Relaxed structures from a DFT study of CCC adsorbed on Si-terminated TiSi(210) (axes b < c < a)

They can include metastable forms and reference structures, such as a clean host or a free molecule. Learned potentials proposed many of the starting structures, and made any amorphous part.

A slab (C3Si32Ti32), relaxed in rev-vdW-DF2 with the first 36 atoms held:
67
Lattice="10.9641 0 0 -4.5495 8.8918 0 0 0 22.5" pbc="T T F"
Si -0.157 1.901 6
Si 4.657 3.206 6
Si -2.432 6.347 6
Si 2.382 7.652 6
Ti 2.087 3.151 6.142
Ti 6.984 4.295 6.142
Ti -0.188 7.597 6.142
Ti 4.709 8.741 6.142
Ti 1.447 0.019 6.636
Ti 6.344 1.162 6.636
Ti -0.828 4.465 6.636
Ti 4.069 5.608 6.636
Si 3.774 1.107 6.778
Si 8.588 2.413 6.778
Si 1.499 5.553 6.778
Si 6.313 6.859 6.778
Si 8.401 0.67 8.426
Si 2.251 1.975 8.426
Si 6.126 5.116 8.426
Si -0.024 6.421 8.426
Ti -0.319 1.92 8.568
Ti 4.578 3.064 8.568
Ti -2.594 6.366 8.568
Ti 2.303 7.51 8.568
Ti 7.73 3.234 9.062
Ti 1.663 4.377 9.062
Ti 5.455 7.68 9.062
Ti -0.612 8.823 9.062
Si 6.182 1.181 9.204
Si -0.907 4.322 9.204
Si 3.907 5.627 9.204
Si -3.182 8.768 9.204
Si -0.155 0.744 10.852
Si 3.72 3.885 10.852
Si -2.43 5.19 10.852
Si 1.445 8.331 10.852
Ti 2.182 1.824 11.033
Ti 5.95 5.133 11.028
Ti -0.109 6.287 11.047
Ti 8.24 0.664 11.052
Ti 5.324 2.001 11.527
Ti -0.744 3.144 11.499
Ti 3.053 6.442 11.525
Ti -3.01 7.594 11.511
Si 7.652 3.107 11.599
Si 1.505 4.356 11.592
Si 5.371 7.552 11.667
Si -0.758 8.816 11.679
Ti 3.559 3.878 13.319
Ti -0.205 0.624 13.359
Si 1.254 2.719 13.415
Si 6.283 3.885 13.372
Ti -2.442 5.094 13.35
Ti 1.328 8.351 13.364
Si 3.925 8.345 13.524
Si -0.961 7.204 13.557
Ti 0.626 5.259 13.739
Ti 7.923 1.892 13.773
Ti 3.012 0.931 13.93
Ti 5.564 6.281 13.882
Si -0.927 3.192 14.194
Si 2.901 6.264 14.243
Si -3.206 7.637 14.204
Si 5.418 1.783 14.254
C 3.823 2.568 15.1
C 4.267 5.126 15.103
C 4.028 3.844 15.425

A slab (C3Si32Ti32), relaxed in rev-vdW-DF2 with the first 36 atoms held:
67
Lattice="10.9641 0 0 -4.5495 8.8918 0 0 0 22.5" pbc="T T F"
Si -0.157 1.901 6
Si 4.657 3.206 6
Si -2.432 6.347 6
Si 2.382 7.652 6
Ti 2.087 3.151 6.142
Ti 6.984 4.295 6.142
Ti -0.188 7.597 6.142
Ti 4.709 8.741 6.142
Ti 1.447 0.019 6.636
Ti 6.344 1.162 6.636
Ti -0.828 4.465 6.636
Ti 4.069 5.608 6.636
Si 3.774 1.107 6.778
Si 8.588 2.413 6.778
Si 1.499 5.553 6.778
Si 6.313 6.859 6.778
Si 8.401 0.67 8.426
Si 2.251 1.975 8.426
Si 6.126 5.116 8.426
Si -0.024 6.421 8.426
Ti -0.319 1.92 8.568
Ti 4.578 3.064 8.568
Ti -2.594 6.366 8.568
Ti 2.303 7.51 8.568
Ti 7.73 3.234 9.062
Ti 1.663 4.377 9.062
Ti 5.455 7.68 9.062
Ti -0.612 8.823 9.062
Si 6.182 1.181 9.204
Si -0.907 4.322 9.204
Si 3.907 5.627 9.204
Si -3.182 8.768 9.204
Si -0.155 0.744 10.852
Si 3.72 3.885 10.852
Si -2.43 5.19 10.852
Si 1.445 8.331 10.852
Ti 8.233 0.705 11.03
Ti 5.959 5.129 11.032
Ti -0.12 6.295 11.039
Ti 2.157 1.831 11.054
Ti 5.33 2.005 11.513
Ti -0.739 3.139 11.545
Ti 3.045 6.449 11.501
Ti -3.015 7.585 11.504
Si 1.513 4.375 11.597
Si 5.346 7.568 11.598
Si 7.631 3.128 11.667
Si -0.766 8.826 11.664
Ti -2.526 5.13 13.325
Ti -0.256 0.599 13.393
Ti 3.605 3.938 13.354
Si 3.865 8.338 13.426
Ti 1.319 8.372 13.356
Si 1.333 2.808 13.457
Si 6.18 3.922 13.532
Si -0.962 7.197 13.524
Ti 0.698 5.316 13.76
Ti 5.588 6.371 13.754
Ti 2.877 0.843 13.907
Ti 7.956 1.92 13.913
Si -3.211 7.557 14.145
Si 5.251 1.836 14.205
Si -0.939 3.441 14.216
Si 2.976 6.292 14.192
C 1.225 1.205 15.027
C 9.651 1.702 15.092
C -0.036 1.442 15.39

A slab (C3Si32Ti32), relaxed in rev-vdW-DF2 with the first 36 atoms held:
67
Lattice="10.9641 0 0 -4.5495 8.8918 0 0 0 22.5" pbc="T T F"
Si -0.157 1.901 6
Si 4.657 3.206 6
Si -2.432 6.347 6
Si 2.382 7.652 6
Ti 2.087 3.151 6.142
Ti 6.984 4.295 6.142
Ti -0.188 7.597 6.142
Ti 4.709 8.741 6.142
Ti 1.447 0.019 6.636
Ti 6.344 1.162 6.636
Ti -0.828 4.465 6.636
Ti 4.069 5.608 6.636
Si 3.774 1.107 6.778
Si 8.588 2.413 6.778
Si 1.499 5.553 6.778
Si 6.313 6.859 6.778
Si 8.401 0.67 8.426
Si 2.251 1.975 8.426
Si 6.126 5.116 8.426
Si -0.024 6.421 8.426
Ti -0.319 1.92 8.568
Ti 4.578 3.064 8.568
Ti -2.594 6.366 8.568
Ti 2.303 7.51 8.568
Ti 7.73 3.234 9.062
Ti 1.663 4.377 9.062
Ti 5.455 7.68 9.062
Ti -0.612 8.823 9.062
Si 6.182 1.181 9.204
Si -0.907 4.322 9.204
Si 3.907 5.627 9.204
Si -3.182 8.768 9.204
Si -0.155 0.744 10.852
Si 3.72 3.885 10.852
Si -2.43 5.19 10.852
Si 1.445 8.331 10.852
Ti 8.229 0.685 11.03
Ti 5.955 5.142 11.032
Ti -0.111 6.276 11.024
Ti 2.189 1.819 11.065
Ti 5.316 1.984 11.539
Ti -0.764 3.15 11.499
Ti 3.037 6.455 11.509
Ti -3.022 7.586 11.509
Si 7.611 3.127 11.616
Si 1.509 4.365 11.6
Si 5.346 7.575 11.616
Si -0.751 8.781 11.662
Ti -2.487 5.063 13.35
Ti 1.346 8.267 13.347
Ti -0.249 0.585 13.356
Si 1.164 2.643 13.363
Ti 3.612 3.885 13.383
Si 6.21 3.89 13.462
Si -0.974 7.154 13.53
Si 3.91 8.347 13.502
Ti 2.92 0.839 13.848
Ti 7.856 1.867 13.752
Ti 0.692 5.188 13.827
Ti 5.583 6.314 13.757
Si -1.019 3.137 14.184
Si 2.985 6.296 14.207
Si -3.213 7.601 14.198
Si 5.396 1.683 14.303
C 1.89 3.904 14.822
C 3.924 2.307 15.123
C 2.779 2.947 15.182

A slab (C3Si32Ti32), relaxed in rev-vdW-DF2 with the first 36 atoms held:
67
Lattice="10.9641 0 0 -4.5495 8.8918 0 0 0 22.5" pbc="T T F"
Si -0.157 1.901 6
Si 4.657 3.206 6
Si -2.432 6.347 6
Si 2.382 7.652 6
Ti 2.087 3.151 6.142
Ti 6.984 4.295 6.142
Ti -0.188 7.597 6.142
Ti 4.709 8.741 6.142
Ti 1.447 0.019 6.636
Ti 6.344 1.162 6.636
Ti -0.828 4.465 6.636
Ti 4.069 5.608 6.636
Si 3.774 1.107 6.778
Si 8.588 2.413 6.778
Si 1.499 5.553 6.778
Si 6.313 6.859 6.778
Si 8.401 0.67 8.426
Si 2.251 1.975 8.426
Si 6.126 5.116 8.426
Si -0.024 6.421 8.426
Ti -0.319 1.92 8.568
Ti 4.578 3.064 8.568
Ti -2.594 6.366 8.568
Ti 2.303 7.51 8.568
Ti 7.73 3.234 9.062
Ti 1.663 4.377 9.062
Ti 5.455 7.68 9.062
Ti -0.612 8.823 9.062
Si 6.182 1.181 9.204
Si -0.907 4.322 9.204
Si 3.907 5.627 9.204
Si -3.182 8.768 9.204
Si -0.155 0.744 10.852
Si 3.72 3.885 10.852
Si -2.43 5.19 10.852
Si 1.445 8.331 10.852
Ti 8.234 0.723 11.003
Ti 2.183 1.816 11.027
Ti 5.955 5.135 11.033
Ti -0.089 6.261 11.036
Ti 5.31 2.001 11.519
Ti -0.762 3.147 11.541
Ti 3.031 6.429 11.486
Ti -3.023 7.573 11.547
Si 1.512 4.336 11.632
Si 5.353 7.562 11.615
Si -0.761 8.781 11.617
Si 7.611 3.147 11.658
Si 3.781 8.333 13.285
Ti -0.255 0.617 13.366
Ti 3.598 3.936 13.356
Ti -2.488 5.111 13.368
Ti 1.285 8.396 13.355
Si 1.338 2.721 13.471
Si -0.913 7.158 13.508
Si 6.175 3.966 13.553
Ti 2.975 0.831 13.761
Ti 0.7 5.267 13.799
Ti 7.902 1.917 13.852
Ti 5.61 6.474 13.873
Si 5.248 1.873 14.202
Si 2.969 6.309 14.191
Si -0.898 3.268 14.306
Si -3.136 7.677 14.256
C 9.622 1.573 15.093
C 6.107 8.117 15.135
C 10.187 0.424 15.461
